Relaxed point defects in GeTa2O6 (Cc)

Each is one defect in a periodic cell, named by the atoms that it adds and removes. Nearby atoms may have rearranged, and its site needn't be the most stable one. Unless it was free, the lattice is the bulk crystal's, which may come from another functional.

N in place of one O atom (Ge8NO47Ta16, charge -1), loosely relaxed in r2SCAN:
72
Lattice="-8.4007 -2.428 -5.6182 -8.5014 -2.428 5.4744 -8.451 7.284 -0.0719" pbc="T T T"
O -10.826 0.203 -5.304
O -15.682 4.499 -5.025
Ta -14.042 3.689 -4.717
Ge -8.371 -1.517 -4.127
Ta -11.242 1.239 -3.802
O -13.195 0.309 -3.724
O -13.223 5.149 -3.68
O -18.06 4.479 -3.563
O -9.592 2.041 -3.499
O -14.489 2.616 -3.241
O -19.315 2.194 -2.606
O -10.851 -0.225 -2.531
O -10.857 4.62 -2.521
O -15.734 0.364 -2.362
O -7.306 -2.027 -2.237
O -12.142 -2.753 -2.057
O -12.142 2.099 -2.056
O -3.702 -0.315 -1.972
Ta -14.033 -3.664 -1.933
Ta -5.597 -1.255 -1.878
Ta -14.018 1.206 -1.948
Ge -16.785 -0.945 -1.26
Ge -16.8 3.94 -1.302
Ge -8.334 1.484 -1.182
Ta -19.706 1.205 -1.051
Ta -11.271 -1.234 -1.018
O -13.23 -0.321 -0.954
O -21.692 2.109 -1.004
Ta -11.267 3.61 -1.01
O -4.776 2.12 -0.876
O -13.235 4.534 -0.939
O -18.072 0.361 -0.804
O -9.631 -2.051 -0.696
O -9.624 2.792 -0.72
O -14.525 -2.638 -0.466
O -14.51 2.202 -0.463
O -6.052 -0.202 -0.397
O -6.066 4.63 -0.385
O -10.885 0.22 0.247
O -19.314 2.653 0.159
O -10.884 5.07 0.241
O -15.757 -0.382 0.405
O -15.751 4.469 0.384
O -7.304 2.056 0.482
O -20.604 0.307 0.639
O -12.177 -2.108 0.712
O -12.179 2.746 0.716
Ta -14.03 -1.203 0.839
O -3.717 0.315 0.787
Ta -14.056 3.66 0.83
Ta -5.586 1.217 0.903
Ge -8.414 -1.479 1.506
Ge -16.805 0.922 1.521
Ge -8.353 3.37 1.584
Ta -19.699 3.693 1.708
O -13.256 0.315 1.824
Ta -11.292 1.248 1.763
O -13.261 5.168 1.83
Ta -11.294 6.078 1.766
O -9.651 2.063 2.039
N -18.043 4.466 2.106
O -14.535 -2.214 2.306
O -14.559 2.642 2.305
O -6.067 0.232 2.392
O -10.903 -0.199 3.027
O -7.315 -2.013 3.219
O -15.78 0.365 3.183
O -12.208 2.118 3.482
Ta -14.063 1.215 3.621
Ge -17.089 3.922 3.808
Ta -11.322 -1.249 4.517
O -9.665 -2.05 4.869

N in place of one O atom (Ge8NO47Ta16, charge +1), loosely relaxed in r2SCAN:
72
Lattice="-8.4007 -2.428 -5.6182 -8.5014 -2.428 5.4744 -8.451 7.284 -0.0719" pbc="T T T"
O -15.855 4.326 -5.415
O -10.883 0.255 -5.313
Ta -14.011 3.642 -4.731
Ge -8.417 -1.526 -4.078
Ta -11.264 1.236 -3.771
O -13.22 0.316 -3.712
O -9.621 2.053 -3.511
O -18.055 4.476 -3.479
O -14.511 2.645 -3.252
O -19.311 2.21 -2.598
O -10.832 -0.228 -2.522
O -10.932 4.558 -2.547
O -7.284 -2.091 -2.32
O -15.742 0.376 -2.347
O -12.108 -2.734 -2.029
O -12.163 2.085 -2.044
Ta -13.893 -3.592 -1.895
Ta -5.607 -1.253 -1.86
O -3.702 -0.337 -1.947
Ta -14.025 1.186 -1.925
Ge -16.844 3.901 -1.378
Ge -16.792 -0.94 -1.262
Ge -8.336 1.489 -1.194
Ta -19.704 1.21 -1.058
Ta -11.239 -1.196 -0.97
O -21.683 2.11 -1.016
Ta -11.28 3.585 -0.995
O -13.216 -0.331 -0.933
O -4.791 2.098 -0.884
O -13.229 4.536 -0.926
O -18.072 0.375 -0.771
O -9.619 2.807 -0.725
O -9.619 -2.079 -0.609
O -14.479 -2.678 -0.404
O -6.076 -0.232 -0.374
O -14.495 2.204 -0.446
O -6.067 4.594 -0.38
O -19.304 2.665 0.2
O -10.825 5.097 0.206
O -10.859 0.253 0.256
O -15.741 -0.406 0.414
O -15.749 4.463 0.38
O -7.324 2.035 0.491
O -20.676 0.342 0.652
O -12.163 2.761 0.735
O -12.116 -2.103 0.781
O -3.737 0.312 0.817
Ta -14.062 3.682 0.825
Ta -14.021 -1.201 0.874
Ta -5.616 1.212 0.934
Ge -8.439 -1.579 1.451
Ge -16.827 0.92 1.473
Ge -8.352 3.368 1.583
O -21.738 2.739 1.739
Ta -11.29 6.065 1.723
O -13.249 0.33 1.836
Ta -11.287 1.276 1.783
Ta -19.684 3.651 1.759
O -13.232 5.185 1.826
O -9.646 2.066 2.076
O -14.529 -2.199 2.35
O -14.563 2.679 2.332
O -6.074 0.259 2.437
N -17.911 4.316 2.399
O -10.909 -0.234 3.018
O -7.255 -1.939 3.202
O -15.794 0.383 3.184
O -12.191 2.117 3.501
Ta -14.096 1.233 3.58
Ge -16.96 4.462 4.052
Ta -11.46 -1.172 4.513
O -9.723 -1.93 5.061

N in place of one O atom (Ge8NO47Ta16, atomic moments summing to 0.7 μB), loosely relaxed in r2SCAN:
72
Lattice="-8.4007 -2.428 -5.6182 -8.5014 -2.428 5.4744 -8.451 7.284 -0.0719" pbc="T T T"
O -10.846 0.212 -5.309
O -15.726 4.455 -5.127
Ta -14.049 3.671 -4.724
Ge -8.381 -1.533 -4.147
Ta -11.256 1.24 -3.801
O -13.207 0.306 -3.723
O -9.604 2.037 -3.506
O -18.061 4.47 -3.524
O -14.496 2.624 -3.239
O -19.324 2.191 -2.609
O -10.849 -0.235 -2.535
O -10.889 4.596 -2.546
O -15.738 0.361 -2.36
O -7.3 -2.05 -2.27
O -12.147 2.09 -2.056
O -12.141 -2.757 -2.044
O -3.698 -0.327 -1.968
Ta -13.98 -3.644 -1.923
Ta -5.602 -1.252 -1.872
Ta -14.023 1.192 -1.946
Ge -16.832 3.923 -1.379
Ge -16.792 -0.951 -1.273
Ge -8.343 1.486 -1.195
Ta -19.717 1.185 -1.067
Ta -11.269 -1.221 -1.021
O -21.698 2.104 -1.013
Ta -11.276 3.598 -1.015
O -13.223 -0.332 -0.947
O -4.777 2.107 -0.883
O -13.234 4.53 -0.942
O -18.077 0.36 -0.797
O -9.623 2.802 -0.725
O -9.628 -2.067 -0.645
O -14.5 -2.655 -0.45
O -14.506 2.194 -0.46
O -6.065 -0.217 -0.392
O -6.078 4.621 -0.39
O -10.88 0.221 0.244
O -19.327 2.653 0.161
O -10.862 5.079 0.218
O -15.755 -0.398 0.404
O -15.75 4.462 0.371
O -7.311 2.041 0.481
O -20.623 0.306 0.632
O -12.153 -2.115 0.74
O -12.172 2.745 0.717
Ta -14.034 -1.201 0.848
O -3.73 0.306 0.799
Ta -14.056 3.657 0.824
Ta -5.598 1.207 0.918
Ge -8.429 -1.537 1.409
Ge -16.819 0.909 1.491
Ge -8.359 3.358 1.572
Ta -19.738 3.654 1.696
Ta -11.293 6.066 1.742
O -13.26 0.317 1.824
Ta -11.295 1.253 1.758
O -21.728 2.726 1.769
O -13.258 5.167 1.822
O -9.651 2.05 2.047
N -18.005 4.4 2.183
O -14.531 -2.213 2.316
O -14.564 2.653 2.312
O -6.081 0.229 2.404
O -10.916 -0.223 3.016
O -7.32 -1.987 3.209
O -15.787 0.369 3.181
O -12.204 2.106 3.482
Ta -14.082 1.22 3.604
Ge -17.085 4.169 3.814
Ta -11.382 -1.221 4.515
O -9.683 -2.016 4.934
